Relaxed crystal structures

Cs2Mg2Te3 (C2/m), relaxed in HSEsol:
{"group": "C2/m", "cell": {"a": 15.357, "b": 4.628, "c": 9.384, "beta": 123.67}, "sites": [["Cs", "4i", 0.4381, 0, 0.6531], ["Mg", "4i", 0.1948, 0, 0.0671], ["Te", "2a", 0, 0, 0], ["Te", "4i", 0.1876, 0, 0.7581]]}

MgTe2O5 (Pbcn), relaxed in HSEsol:
{"group": "Pbcn", "cell": {"a": 7.237, "b": 10.619, "c": 5.893}, "sites": [["Mg", "4c", 0, 0.0582, 0.25], ["Te", "8d", 0.3659, 0.1538, 0.9921], ["O", "4c", 0, 0.4385, 0.25], ["O", "8d", 0.1504, 0.0643, 0.9504], ["O", "8d", 0.1897, 0.2078, 0.3116]]}

MgTe2O5 (P42/nbc), relaxed in HSEsol:
{"group": "P4_2/nbc", "origin": 2, "cell": {"a": 8.526, "c": 12.673}, "sites": [["Mg", "4a", 0.25, 0.25, 0], ["Mg", "4c", 0.25, 0.25, 0.25], ["Te", "16k", 0.4584, 0.5683, 0.3829], ["O", "8j", 0.4434, 0.4434, 0.25], ["O", "16k", 0.1708, 0.3931, 0.3638], ["O", "16k", 0.4719, 0.3751, 0.4533]]}

CaMg7Te16O40 (P222), relaxed in HSEsol:
{"group": "P222", "cell": {"a": 8.589, "b": 8.589, "c": 12.713}, "sites": [["Ca", "1a", 0, 0, 0], ["Mg", "1d", 0, 0, 0.5], ["Mg", "1e", 0.5, 0.5, 0], ["Mg", "1h", 0.5, 0.5, 0.5], ["Mg", "2q", 0, 0, 0.2526], ["Mg", "2t", 0.5, 0.5, 0.2515], ["Te", "4u", 0.2105, 0.3178, 0.3829], ["Te", "4u", 0.6819, 0.213, 0.8833], ["Te", "4u", 0.2893, 0.183, 0.6162], ["Te", "4u", 0.8141, 0.2973, 0.1206], ["O", "4u", 0.1963, 0.1945, 0.2499], ["O", "4u", 0.3058, 0.3137, 0.7466], ["O", "4u", 0.9219, 0.1432, 0.3662], ["O", "4u", 0.8521, 0.9127, 0.8556], ["O", "4u", 0.5788, 0.3579, 0.6353], ["O", "4u", 0.6407, 0.5774, 0.1367], ["O", "4u", 0.2239, 0.1254, 0.4529], ["O", "4u", 0.8722, 0.2331, 0.953], ["O", "4u", 0.2772, 0.3744, 0.5455], ["O", "4u", 0.6238, 0.2806, 0.0488]]}

MgTe2O5 (Pnma), relaxed in HSEsol:
{"group": "Pnma", "cell": {"a": 7.562, "b": 12.591, "c": 9.065}, "sites": [["Mg", "8d", 0.48, 0.1247, 1.0043], ["Te", "8d", 0.848, 0.0115, 0.1884], ["Te", "4c", 0.0915, 0.25, 0.1553], ["Te", "4c", 0.3371, 0.25, 0.6874], ["O", "8d", 0.6739, 0.1405, 0.8384], ["O", "8d", 0.2777, 0.0854, 0.1463], ["O", "8d", 0.9151, 0.1472, 0.0944], ["O", "8d", 0.6129, 0.0046, 0.1205], ["O", "4c", 0.0453, 0.25, 0.3562], ["O", "4c", 0.34, 0.25, 0.8941]]}
